Relaxed structures: Rh3Bi on amorphous SiO2

The learned potential PET-MAD made the oxide and the electrode by melting and quenching. DFT then relaxed the atoms toward forces of 0.1 eV/Å.

A periodic stack of oxide and electrode (Bi16O68Rh47Si34), relaxed in r2SCAN:
165
Lattice="10.5 0 0 0 10.5 0 0 0 26.0112" pbc="T T T"
Si 5.478 1.97 0.045
Si 2.329 8.215 0.112
O 1.855 6.663 0.226
O 6.614 8.563 0.194
Si 5.151 9.324 0.339
O 9.092 9.727 0.332
O 4.039 2.604 0.374
O 8.38 4.095 0.562
Si 2.86 3.465 1.061
Si 7.999 8.797 1.054
O 6.541 2.295 1.211
O 1.927 9.166 1.367
O 8.809 7.473 1.598
Si 7.895 3.009 1.74
O 1.823 2.541 1.881
O 4.791 9.473 1.9
O 8.996 1.853 2.108
O 3.513 4.537 2.103
O 7.46 9.545 2.372
Si 1.669 9.766 2.877
O 0.089 10.264 2.879
Si 5.956 9.649 2.969
Si 9.107 7.096 3.144
O 7.503 3.681 3.179
O 2.447 0.612 3.416
Si 9.665 1.038 3.377
Si 1.814 2.134 3.451
O 10.3 6.019 3.607
O 5.927 0.593 3.663
Si 3.626 4.527 3.731
O 7.728 6.602 3.842
O 2.262 8.564 3.817
O 0.293 2.04 4.027
O 5.718 8.431 3.972
O 2.638 3.306 4.239
O 5.111 4.121 4.199
O 9.742 8.209 4.217
O 3.295 6.034 4.273
O 8.498 0.647 4.473
Si 6.626 3.701 4.563
Si 6.92 0.751 4.948
Si 2.818 7.473 4.891
Si 10.437 6.93 5.028
O 6.679 2.288 5.394
Si 7.7 6.313 5.459
O 7.211 4.787 5.614
Si 5.655 8.514 5.576
O 1.403 7.097 5.686
O 4.042 8.128 5.811
O 6.35 10.009 5.922
O 9.24 6.449 6.048
O 6.639 7.348 6.152
Bi 5.452 1.754 8.941
Bi 9.217 1.916 9.118
Bi 8.308 8.743 9.127
Bi 2.311 3.749 9.257
Bi 0.736 6.682 9.44
Bi 4.954 7.325 9.417
Bi 1.828 10.402 9.369
Rh 4.429 10.011 10.229
Rh 4.895 4.134 10.334
Rh 7.202 0.378 10.39
Rh 10.127 4.368 10.493
Bi 7.524 4.899 10.645
Rh 0.921 2.016 10.806
Rh 3.036 5.906 10.839
Rh 9.899 10.196 10.836
Rh 3.646 1.958 11.128
Rh 9.149 7.259 11.186
Rh 6.552 8.492 11.274
Rh 6.254 2.413 11.67
Rh 8.93 2.216 11.803
Rh 1.96 0.005 12.118
Rh 5.433 6.069 12.068
Bi 3.337 8.255 12.139
Rh 0.807 6.117 12.167
Rh 2.086 3.78 12.36
Rh 5.098 0.062 12.649
Bi 7.855 0.071 13.025
Rh 4.598 3.773 13.068
Rh 10.064 4.115 13.106
Bi 0.112 8.622 13.161
Rh 7.23 4.227 13.331
Rh 0.546 1.739 13.546
Rh 3.11 5.898 13.544
Bi 7.728 6.932 13.53
Rh 3.237 1.641 13.762
Rh 5.387 8.178 13.805
Rh 5.942 1.843 14.374
Rh 8.636 2.414 14.55
Rh 0.803 6.35 14.727
Rh 1.742 10.224 14.772
Rh 1.627 3.806 14.9
Rh 5.451 5.61 14.896
Rh 2.988 8.038 15.141
Rh 8.97 5.02 15.2
Rh 4.331 10.229 15.175
Rh 9.699 10.473 15.221
Rh 6.981 9.731 15.4
Rh 4.145 3.428 15.643
Rh 9.201 7.702 15.74
Rh 6.815 3.67 16.094
Rh 2.921 5.732 16.141
Rh 2.502 1.496 16.305
Rh 0.031 2.329 16.308
Rh 5.367 7.823 16.347
Rh 8.063 1.248 16.782
Rh 7.315 6.156 16.817
Rh 0.324 5.344 17.028
Bi 5.289 1.367 17.094
Bi 1.049 8.052 17.051
Rh 4.996 5.23 17.419
Rh 2.203 3.665 17.475
Bi 7.618 8.727 17.75
Bi 8.81 3.761 17.929
O 3.386 10.422 19.775
O 3.383 2.787 19.93
O 4.732 5.271 19.92
O 7.913 1.138 20.095
O 5.06 8.036 20.111
O 10.023 9.812 20.245
O 5.87 2.977 20.51
Si 4.568 9.551 20.524
O 5.671 0.259 20.607
Si 2.998 1.328 20.564
Si 4.471 3.797 20.639
O 1.394 1.287 20.723
Si 6.573 1.588 20.907
Si 4.999 6.591 20.907
Si 8.669 10.464 20.929
Si 0.44 0.154 21.343
O 7.604 9.428 21.603
O 6.294 6.126 21.844
O 3.71 6.635 21.906
O 3.763 1.333 22.031
O 4.005 9.279 22.026
O 9.598 0.766 22.058
O 3.939 4.111 22.157
O 7.111 1.845 22.427
O 1.249 9.756 22.406
Si 4.168 0.063 22.994
Si 3.646 5.469 23.041
Si 7 9.334 23.127
O 5.751 10.39 23.423
Si 6.364 6.331 23.508
O 6.344 7.939 23.536
O 2.227 5.536 23.82
Si 7.472 2.331 23.924
O 8.483 3.595 23.921
O 8.379 9.473 23.949
O 4.943 5.7 24.033
Si 1.497 10.006 23.987
O 3.008 0.134 24.142
O 7.6 5.844 24.48
O 0.233 0.333 24.592
O 6.052 2.615 24.674
O 1.513 8.623 24.785
O 8.261 1.302 24.898
Si 9.176 10.486 24.919
O 10.25 5.319 25.049
Si 8.702 4.735 25.064
Si 1.39 5.446 25.237
O 3.927 8.429 25.773
O 5.305 0.365 25.883
O 1.958 4.112 25.918

A periodic stack of oxide and electrode (Bi16O68Rh47Si34), relaxed in r2SCAN:
165
Lattice="10.5 0 0 0 10.5 0 0 0 27.2199" pbc="T T T"
O 1.688 6.767 0.101
O 3.9 0.879 0.223
O 2.938 4.462 0.743
O 5.55 9.438 0.993
Si 6.945 8.649 1.138
O 10.307 8.433 1.21
Si 0.788 7.159 1.402
Si 4.509 0.077 1.46
O 8.097 9.724 1.477
O 10.452 5.788 1.658
O 1.949 2.219 2.032
O 10.314 0.48 2.076
Si 9.559 9.55 2.139
O 3.254 9.768 2.094
Si 2.706 3.676 2.165
O 6.795 7.514 2.321
O 5.248 1.185 2.385
O 10.154 3.192 2.553
Si 0.512 1.797 2.72
O 1.716 7.636 2.659
Si 0.147 4.717 2.866
O 4.091 3.437 2.957
O 4.243 7.453 3.022
O 1.756 4.597 3.108
Si 3.002 8.508 3.075
Si 5.728 7.848 3.492
Si 4.851 2.16 3.606
O 9.323 8.986 3.651
O 5.842 9.488 3.786
O 9.945 5.465 4.081
O 0.78 1.331 4.263
O 6.117 2.77 4.433
O 2.897 9.19 4.544
O 3.918 1.29 4.607
O 8.851 2.813 4.835
O 7.535 5.056 5.087
O 5.989 7.534 5.092
Si 7.364 3.411 5.205
Si 9.102 8.879 5.26
Si 9.047 5.674 5.39
Si 6.107 9.178 5.392
Si 3.472 10.452 5.408
O 9.111 7.29 5.707
Si 0.644 0.729 5.764
O 7.65 9.499 5.772
O 10.256 9.852 5.884
O 4.856 9.9 6.17
O 2.17 0.399 6.296
Si 9.297 3.045 6.46
O 9.714 4.666 6.525
O 10.444 1.901 6.684
O 7.635 3.012 6.813
Bi 6.711 5.741 8.838
Bi 7.987 0.35 9.261
Rh 6.933 8.408 9.455
Bi 4.337 9.049 9.545
Bi 9.728 3.244 9.574
Bi 0.901 0.113 9.72
Bi 3.191 4.683 9.788
Bi 10.357 7.198 9.805
Rh 1.653 2.417 10.834
Rh 5.078 6.567 10.832
Rh 4.393 2.535 10.882
Rh 5.938 0.452 11.004
Rh 6.596 4.239 11.105
Rh 0.613 4.897 11.069
Rh 7.949 6.675 11.104
Rh 3.204 0.321 11.336
Rh 9.034 9.166 11.262
Rh 8.114 2.054 11.426
Rh 1.319 8.8 11.618
Rh 2.552 6.361 11.913
Rh 6.453 8.641 11.942
Rh 8.879 4.523 12.159
Rh 3.842 8.475 12.236
Rh 4.406 4.499 12.5
Rh 10.205 6.912 12.644
Bi 0.331 1.587 13.042
Rh 5.946 2.123 12.994
Rh 3.094 2.249 13.125
Rh 6.384 6.205 13.129
Rh 7.876 0.222 13.316
Rh 10.285 9.562 13.581
Bi 1.329 4.874 13.771
Rh 8.105 8.072 13.775
Rh 2.62 10.258 13.904
Rh 8.641 2.759 13.982
Rh 1.817 7.835 14.095
Bi 5.365 9.84 14.069
Rh 3.985 6.487 14.182
Rh 8.636 5.517 14.536
Bi 6.252 4.108 14.747
Rh 3.49 3.963 15.085
Rh 4.43 1.495 15.299
Rh 6.035 7.518 15.329
Rh 10.071 7.577 15.344
Rh 1.82 1.85 15.563
Rh 7.088 1.513 15.711
Rh 8.6 9.886 15.68
Rh 10.461 3.857 15.767
Rh 0.975 9.83 15.945
Rh 9.8 1.472 16.08
Rh 3.493 8.341 16.106
Rh 1.729 6.172 16.282
Rh 4.372 5.884 16.681
Rh 5.893 9.925 16.691
Rh 5.309 3.234 17.042
Rh 6.954 5.478 16.967
Rh 9.517 5.736 17.075
Rh 7.989 7.926 17.065
Bi 3.24 0.259 17.433
Bi 2.401 3.871 17.553
Bi 8.154 3.118 17.69
Bi 0.316 7.99 17.899
Bi 5.555 7.713 18.257
O 0.421 3.715 20.045
O 2.712 2.688 20.916
O 5.188 1.476 21.069
Si 1.114 2.672 21.149
O 6.319 6.238 21.056
O 0.588 1.137 21.207
O 8.8 4.83 21.199
Si 10.41 4.701 21.287
O 0.329 8.87 21.273
Si 4.165 2.68 21.592
O 4.855 4.121 21.577
O 0.492 6.204 21.579
Si 7.779 5.953 21.779
O 8.654 7.309 21.892
Si 10.26 7.568 22.086
Si 0.481 10.287 22.102
Si 5.542 5.401 22.272
O 0.593 3.657 22.374
Si 5.16 0.823 22.583
O 4.443 9.876 22.709
O 1.815 10.16 23.018
O 9.611 10.301 23.004
O 4.101 2.012 23.097
O 6.993 5.244 23.066
O 4.431 6.065 23.213
O 6.542 0.897 23.415
O 10.424 7.958 23.684
Si 3.172 9.639 23.723
O 3.087 8.079 24.135
Si 9.484 9.2 24.225
O 0.215 2.143 24.528
O 8.045 8.501 24.473
Si 4.128 6.908 24.569
Si 6.655 1.02 25.046
O 5.53 7.599 25.017
O 3.486 10.486 25.051
O 8.135 1.58 25.442
Si 6.79 8.484 25.503
O 9.911 10.141 25.499
Si 9.741 1.282 25.57
O 5.368 1.876 25.558
O 2.66 2.361 25.739
O 3.478 5.915 25.686
O 6.412 10.047 25.665
Si 1.106 2.8 25.78
Si 3.864 1.302 25.907
O 1.215 4.417 26.002
Si 2.335 5.382 26.738
O 0.067 1.994 26.833
O 7.248 7.918 26.948

A periodic stack of oxide and electrode (Bi16O68Rh47Si34), relaxed in r2SCAN:
165
Lattice="10.5 0 0 0 10.5 0 0 0 27.748" pbc="T T T"
O 4.118 3.075 0.113
Si 3.16 6.141 0.307
Si 1.849 10.363 0.545
O 0.825 2.882 0.561
O 1.603 6.322 0.751
Si 0.535 7.55 0.752
O 1.336 8.917 0.997
O 3.984 5.307 1.453
O 6.43 8.953 1.455
Si 4.029 3.673 1.633
O 1.847 0.845 1.824
O 9.899 7.465 1.884
Si 1.356 2.382 2.028
O 5.263 2.968 2.385
O 2.654 3.27 2.399
O 7.067 0.9 2.493
Si 6.905 9.774 2.768
O 0.182 2.487 3.144
Si 6.358 2.17 3.264
O 8.332 9.129 3.289
Si 9.481 7.957 3.364
O 5.617 9.59 3.748
O 7.308 3.369 3.814
O 8.89 6.637 4.084
O 0.354 8.312 4.194
O 3.315 0.684 4.428
O 5.757 1.473 4.6
Si 4.838 0.128 4.739
Si 10.48 2.914 4.715
O 0.045 4.547 4.738
O 4.618 5.259 4.901
O 2.281 6.492 5.148
Si 9.556 5.733 5.248
Si 7.681 3.575 5.388
O 1.2 2.185 5.478
O 9.025 2.575 5.45
Si 1.149 7.633 5.473
Si 2.674 1.524 5.712
O 3.709 2.779 5.935
O 8.265 5.009 5.899
Si 3.714 6.259 5.913
Si 4.698 4.04 6.037
O 6.259 3.532 6.236
O 10.43 6.742 6.206
O 4.743 9.95 6.182
O 1.865 8.788 6.308
O 4.106 7.653 6.586
O 2.637 0.509 6.953
Si 3.367 9.313 6.973
O 3.939 5.068 7.117
Bi 8.268 8.216 8.744
Rh 10.19 5.973 8.888
Bi 8.416 3.574 8.963
Bi 4.804 1.385 9.084
Bi 5.074 6.952 9.238
Bi 0.701 9.864 9.158
Bi 1.882 4.397 9.429
Rh 3.463 9.394 9.356
Rh 1.921 7.251 9.629
Rh 6.163 9.58 9.886
Rh 5.828 4.022 10.207
Rh 7.727 5.961 10.157
Rh 7.175 1.594 10.525
Rh 8.838 10.099 10.68
Rh 1.874 1.062 10.897
Rh 9.8 2.207 10.897
Rh 10.103 7.73 10.906
Rh 3.755 5.592 11.143
Rh 3.743 2.93 11.167
Rh 9.946 4.955 11.229
Rh 4.176 0.27 11.626
Rh 4.474 8.167 11.612
Rh 1.875 9.006 11.65
Rh 7.753 3.768 11.839
Rh 1.365 3.404 11.945
Rh 7.672 7.913 11.889
Rh 1.498 6.298 11.953
Rh 6.092 5.857 12.2
Rh 6.622 10.146 12.302
Rh 5.787 2.218 12.679
Rh 8.5 1.211 12.929
Rh 9.764 9.274 13.023
Rh 0.571 1.09 13.117
Rh 3.095 2.046 13.52
Rh 4.347 4.386 13.54
Rh 9.75 3.491 13.567
Bi 8.944 6.229 13.569
Rh 3.45 6.899 13.685
Rh 5.858 8.017 13.79
Rh 4.951 0.083 14.11
Rh 1.766 4.816 14.08
Rh 0.814 7.415 14.11
Bi 2.351 9.698 14.128
Rh 6.975 4.312 14.186
Rh 7.519 9.886 14.649
Rh 5.179 2.486 15.155
Rh 7.772 1.989 15.309
Rh 1.208 2.524 15.343
Rh 5.26 6.002 15.485
Bi 9.924 0.305 15.587
Rh 4.142 8.55 15.905
Rh 3.262 0.818 16.104
Rh 3.297 4.108 16.107
Bi 9.442 3.947 16.204
Bi 2.222 6.608 16.329
Rh 5.852 0.193 16.548
Bi 6.808 8.037 16.514
Rh 6.692 4.023 16.706
Rh 4.711 2.361 17.707
Bi 2.014 2.551 17.941
Bi 7.364 1.752 18.099
Bi 4.804 5.122 18.187
Bi 3.95 9.996 18.317
O 8.215 2.281 20.895
O 0.132 3.229 21.21
O 0.124 0.556 21.285
Si 9.735 1.91 21.523
O 0.668 8.331 21.581
O 1.285 5.644 21.838
O 6.384 0.886 22.127
Si 0.368 9.775 22.306
Si 7.508 2.041 22.388
Si 0.584 4.26 22.367
Si 1.247 7.127 22.536
O 9.029 1.765 23.002
O 2.719 7.617 23.032
O 9.45 9.595 23.045
O 4.356 9.709 23.027
O 1.532 3.371 23.349
O 9.801 4.713 23.283
O 1.672 9.992 23.297
Si 5.652 0.105 23.374
O 6.835 3.041 23.489
Si 3 9.086 23.695
O 0.278 7.028 23.847
O 6.885 9.728 23.952
Si 8.472 9.683 24.312
O 5.15 1.267 24.397
Si 10.196 5.677 24.548
Si 6.046 2.557 24.849
Si 1.401 3.453 24.969
O 8.659 8.35 25.141
O 8.859 0.439 25.238
O 0.952 4.979 25.305
O 3.234 8.92 25.296
O 5.208 3.781 25.465
O 0.285 2.515 25.638
O 2.788 2.994 25.608
O 8.979 5.899 25.582
O 6.949 2.015 26.067
Si 8.847 7.335 26.345
Si 3.908 3.796 26.431
Si 8.106 1.012 26.545
O 3.383 5.295 26.686
O 5.511 9.077 26.652
Si 3.913 8.933 26.78
Si 0.167 1.958 27.148
O 10.257 7.587 27.085
O 0.847 0.489 27.187
O 7.579 7.527 27.327
O 7.686 10.219 27.394
O 9.098 1.86 27.476
Si 6.78 8.916 27.64
O 3.31 10.182 27.617
O 3.705 7.604 27.674

A periodic stack of oxide and electrode (Bi16O68Rh47Si34), relaxed in r2SCAN:
165
Lattice="10.5 0 0 0 10.5 0 0 0 26.6144" pbc="T T T"
Si 7.559 4.496 0.244
O 6.28 5.484 0.214
Si 4.746 5.914 0.511
O 0.307 3.304 0.732
O 8.92 5.239 0.707
O 2.853 2.512 0.814
O 8.862 10.059 1.091
O 7.357 3.271 1.289
O 0.92 5.826 1.296
O 4.61 7.304 1.34
Si 3.597 8.566 1.335
Si 10.268 4.686 1.402
O 4.101 4.769 1.443
Si 3.735 3.283 1.92
O 2.162 8.1 1.917
O 9.997 7.892 2.035
O 5.082 2.418 2.113
O 4.212 9.745 2.247
Si 0.918 7.141 2.252
Si 9.337 9.304 2.442
Si 6.573 2.8 2.621
O 9.975 4.498 2.995
O 2.804 3.443 3.231
O 10.491 10.024 3.322
O 7.418 1.628 3.402
O 8.002 9.224 3.354
O 6.378 3.99 3.724
O 7.255 6.709 3.736
O 0.921 6.582 3.788
Si 4.476 9.927 3.813
O 0.668 1.91 3.882
O 4.903 0.933 4.235
Si 7.069 8.27 4.237
Si 0.077 5.283 4.295
O 5.57 8.835 4.296
Si 1.8 2.961 4.387
Si 0.145 0.536 4.569
O 3.068 9.805 4.61
Si 7.847 1.468 4.99
O 1.075 4.252 5.051
O 9.203 0.696 5.238
Si 7.844 6.319 5.239
Si 6.569 3.84 5.334
O 9.35 5.744 5.25
O 2.659 2.087 5.433
O 7.935 2.984 5.566
Si 2.692 0.469 5.706
O 7.676 7.882 5.743
O 1.105 0.112 5.834
Si 5.221 1.322 5.804
O 6.729 0.709 5.914
O 5.331 2.953 5.925
O 6.814 5.297 5.976
O 4.055 0.537 6.66
Bi 5.119 8.005 8.715
Bi 6.025 1.96 9.096
Bi 8.002 9.485 9.346
Bi 0.763 6.671 9.641
Bi 2.687 10.178 9.622
Bi 7.794 5.538 9.662
Bi 3.775 4.619 9.883
Bi 9.849 2.84 9.989
Rh 5.544 10.151 10.433
Rh 3.795 1.884 10.67
Rh 6.53 7.643 11.019
Rh 3.83 7.9 11.031
Rh 7.812 1.349 11.093
Rh 9.186 7.624 11.079
Rh 1.623 3.374 11.225
Rh 5.986 3.538 11.255
Rh 1.325 8.632 11.419
Rh 10.086 5.08 11.585
Rh 2.202 5.96 11.879
Rh 4.89 5.809 12.134
Bi 9.628 10.054 12.084
Rh 7.47 5.348 12.27
Rh 3.646 10.127 12.335
Rh 5.45 1.472 12.6
Rh 6.939 9.909 12.721
Rh 3.754 3.644 12.858
Bi 2.007 1.492 13.119
Rh 0.099 7.243 13.315
Rh 5.213 8.091 13.28
Bi 8.589 2.653 13.407
Rh 7.967 7.681 13.428
Rh 1.08 4.454 13.662
Rh 2.593 8.026 13.66
Rh 6.171 3.548 14.12
Rh 9.136 5.26 14.171
Rh 3.323 5.662 14.348
Rh 0.738 9.779 14.279
Rh 6.261 6.115 14.572
Rh 6.525 0.806 14.806
Rh 4.111 9.807 14.847
Rh 8.704 9.819 14.806
Rh 4.144 2.038 14.896
Rh 0.35 2.256 14.976
Rh 0.908 6.308 15.567
Rh 6.502 8.728 15.585
Rh 8.584 7.054 15.902
Rh 4.288 7.412 15.914
Rh 2.179 3.981 16.026
Rh 2.246 0.724 16.085
Rh 8.576 1.981 16.213
Rh 7.563 4.487 16.206
Rh 4.789 4.642 16.177
Rh 2.041 8.663 16.222
Rh 10.02 4.278 16.436
Rh 6.07 2.488 16.741
Rh 10.355 10.298 16.694
Rh 4.904 0.234 16.977
Rh 3.631 2.426 17.436
Bi 6.444 6.615 17.535
Bi 7.629 10.37 17.542
Bi 2.768 6.068 17.661
Bi 10.379 7.796 17.737
Bi 0.6 2.211 17.804
O 4.976 4.426 19.727
O 2.686 2.667 20.734
O 7.565 3.736 20.675
O 10.403 3.731 20.804
Si 3.79 3.929 20.796
Si 6.127 4.481 20.948
O 2.495 4.972 20.976
O 9.054 1.527 21.12
O 10.454 9.607 21.196
Si 8.943 3.141 21.342
Si 1.474 3.695 21.299
O 6.445 6.006 21.427
O 8.645 7.458 21.51
Si 9.773 0.393 22.011
O 4.985 3.801 21.963
Si 9.623 8.558 22.17
Si 7.42 6.844 22.408
O 8.791 9.85 22.834
O 8.747 3.394 22.925
O 1.352 3.463 22.895
O 0.264 1.087 23.086
O 6.785 8.123 23.165
O 10.486 7.795 23.308
O 7.976 5.848 23.544
O 2.23 5.731 23.62
Si 1.281 4.519 24.096
Si 8.704 4.517 24.086
O 3.375 8.008 24.089
O 5.108 9.994 24.236
O 10.239 4.883 24.438
Si 6.432 9.008 24.472
Si 0.515 0.665 24.636
O 1.178 9.696 24.645
Si 2.761 6.689 24.786
Si 0.433 8.265 24.804
Si 4.244 8.908 25.104
O 7.874 3.958 25.353
O 7.47 9.814 25.368
O 9.626 0.646 25.454
O 1.456 1.631 25.472
O 1.965 4.073 25.479
O 1.401 7.206 25.528
O 5.6 8.035 25.495
O 9.644 8.484 25.744
O 3.824 6.032 25.795
Si 8.885 9.874 26.103
Si 1.617 2.867 26.48
O 3.439 9.22 26.466

A periodic stack of oxide and electrode (Bi16O68Rh47Si34), relaxed in r2SCAN:
165
Lattice="10.5 0 0 0 10.5 0 0 0 27.0961" pbc="T T T"
O 6.02 5.778 0.126
Si 1.052 7.433 0.283
O 1.675 3.146 0.474
Si 0.739 4.489 0.647
O 4.816 9.411 0.654
O 7.664 0.458 0.813
O 1.235 0.571 0.972
O 1.289 5.97 0.958
O 0.604 8.528 1.4
Si 5.95 6.5 1.554
O 7.201 7.606 1.682
O 4.466 7.111 1.791
O 10.171 4.26 1.857
Si 4.274 8.727 1.999
Si 1.314 9.848 2.043
Si 7.836 1.01 2.294
O 6.738 2.252 2.31
O 2.817 9.324 2.351
O 9.336 1.566 2.579
O 6.539 5.692 2.886
Si 7.679 6.898 3.105
O 9.202 6.38 3.164
O 5.221 9.082 3.226
Si 9.992 4.971 3.306
O 7.575 10.333 3.402
O 0.629 10.412 3.421
Si 5.911 2.513 3.653
Si 10.416 1.342 3.786
O 1.119 2.462 3.965
O 4.554 3.346 3.99
O 0.956 5.083 4.037
O 5.477 1.031 4.145
Si 6.514 9.31 4.134
O 9.129 4.046 4.304
O 7.356 7.917 4.317
O 6.965 3.042 4.747
Si 1.314 3.778 4.955
O 9.534 1.563 5.166
Si 9.331 3.131 5.647
Si 4.115 3.16 5.584
O 5.877 9.653 5.638
Si 5.371 0.691 5.736
O 2.733 3.933 5.686
O 3.987 1.558 6.038
O 0.274 3.623 6.199
Si 6.729 2.991 6.353
O 5.308 3.781 6.552
O 6.465 1.426 6.702
O 8.22 3.406 6.824
Bi 2.488 0.35 9.12
Bi 5.632 6.851 9.514
Bi 6.265 0.087 9.706
Bi 3.04 3.932 9.767
Bi 10.063 4.697 10.014
Bi 9.616 1.427 10.087
Bi 1.75 7.671 10.129
Bi 6.492 3.398 10.46
Bi 9.152 8.389 10.465
Rh 4.149 9.001 10.537
Rh 4.162 1.448 10.841
Rh 7.875 6.028 11.036
Rh 1.581 2.076 11.28
Rh 3.675 6.29 11.308
Rh 6.636 8.501 11.416
Rh 2.13 10.114 11.682
Rh 7.604 1.135 12.034
Rh 1.574 4.596 11.969
Rh 4.356 3.89 12.222
Rh 9.86 3.087 12.359
Rh 10.325 0.443 12.507
Rh 5.871 6.039 12.487
Rh 0.466 8.298 12.643
Rh 5.246 10.338 12.577
Rh 9.827 5.761 12.664
Rh 7.36 3.799 12.95
Rh 3.363 8.374 13.123
Rh 8.382 7.996 13.169
Rh 3.218 1.451 13.306
Rh 5.837 8.082 13.909
Bi 2.042 6.274 14.015
Bi 5.625 2.154 14.244
Rh 0.863 2.093 14.31
Rh 8.817 1.833 14.379
Rh 1.738 10.043 14.354
Rh 7.102 10.275 14.391
Rh 2.836 3.763 14.459
Rh 7.718 5.869 14.52
Rh 5.239 4.862 14.619
Rh 9.664 9.688 14.639
Rh 9.798 4.274 14.805
Rh 10.132 7.006 14.865
Rh 4.348 9.949 15.031
Rh 4.096 7.137 15.507
Rh 7.738 8.155 15.787
Rh 7.403 3.715 15.853
Rh 2.944 1.592 16.021
Rh 0.485 0.528 16.489
Rh 6 1.023 16.612
Rh 8.415 0.097 16.725
Rh 3.764 4.659 16.708
Rh 2.384 9.082 16.691
Rh 6.204 6.057 16.757
Rh 1.463 6.536 16.789
Rh 9.327 2.489 16.86
Bi 1.176 3.718 16.866
Rh 9.059 6.102 16.941
Rh 10.349 8.546 16.89
Rh 5.519 8.783 17.056
Bi 5.842 3.481 17.991
Bi 3.935 0.239 18.161
Bi 3.867 6.944 18.253
Bi 7.994 8.445 18.43
O 9.041 5.597 19.971
O 1 4.197 20.316
O 0.942 6.932 20.293
Si 0.106 5.541 20.552
O 2.174 1.773 21.243
O 2.213 9.399 21.302
Si 1.285 3.141 21.547
Si 8.49 5.912 21.528
Si 1.652 7.831 21.495
O 9.33 9.972 21.646
O 8.377 7.521 21.718
O 10.295 2.409 21.758
O 2.805 6.782 22.001
Si 2.094 0.357 22.104
O 7.16 5.193 22.088
O 9.975 5.462 22.113
Si 9.792 0.925 22.304
O 0.437 8.031 22.528
Si 9.404 8.543 22.464
O 2.084 4.168 22.634
O 4.598 4.949 22.905
O 0.693 0.413 22.966
Si 3.049 5.491 22.994
O 8.411 1.236 23.062
O 3.169 0.554 23.294
Si 6.161 4.666 23.281
O 6.516 3.082 23.53
O 8.991 8.504 24.022
Si 7.811 2.287 24.107
O 9.021 3.337 24.431
O 2.809 6.26 24.45
O 2.301 9.047 24.624
O 6.485 5.417 24.666
Si 2.773 0.12 24.812
Si 3.022 7.691 25.22
O 4.602 8.054 25.378
O 7.562 1.456 25.478
O 4.156 0.16 25.635
O 1.755 1.141 25.597
Si 9.136 8.144 25.59
O 6.58 9.629 25.852
Si 9.366 3.569 25.991
O 8.049 7 25.986
Si 7.188 5.636 26.1
O 0.029 7.514 26.129
Si 5.038 9.416 26.163
O 9.057 9.639 26.241
O 0.04 4.633 26.277
Si 7.76 0.099 26.361
O 9.988 2.161 26.622
O 8.025 4.306 26.57
O 2.515 7.694 26.757
Si 1.057 1.734 26.957
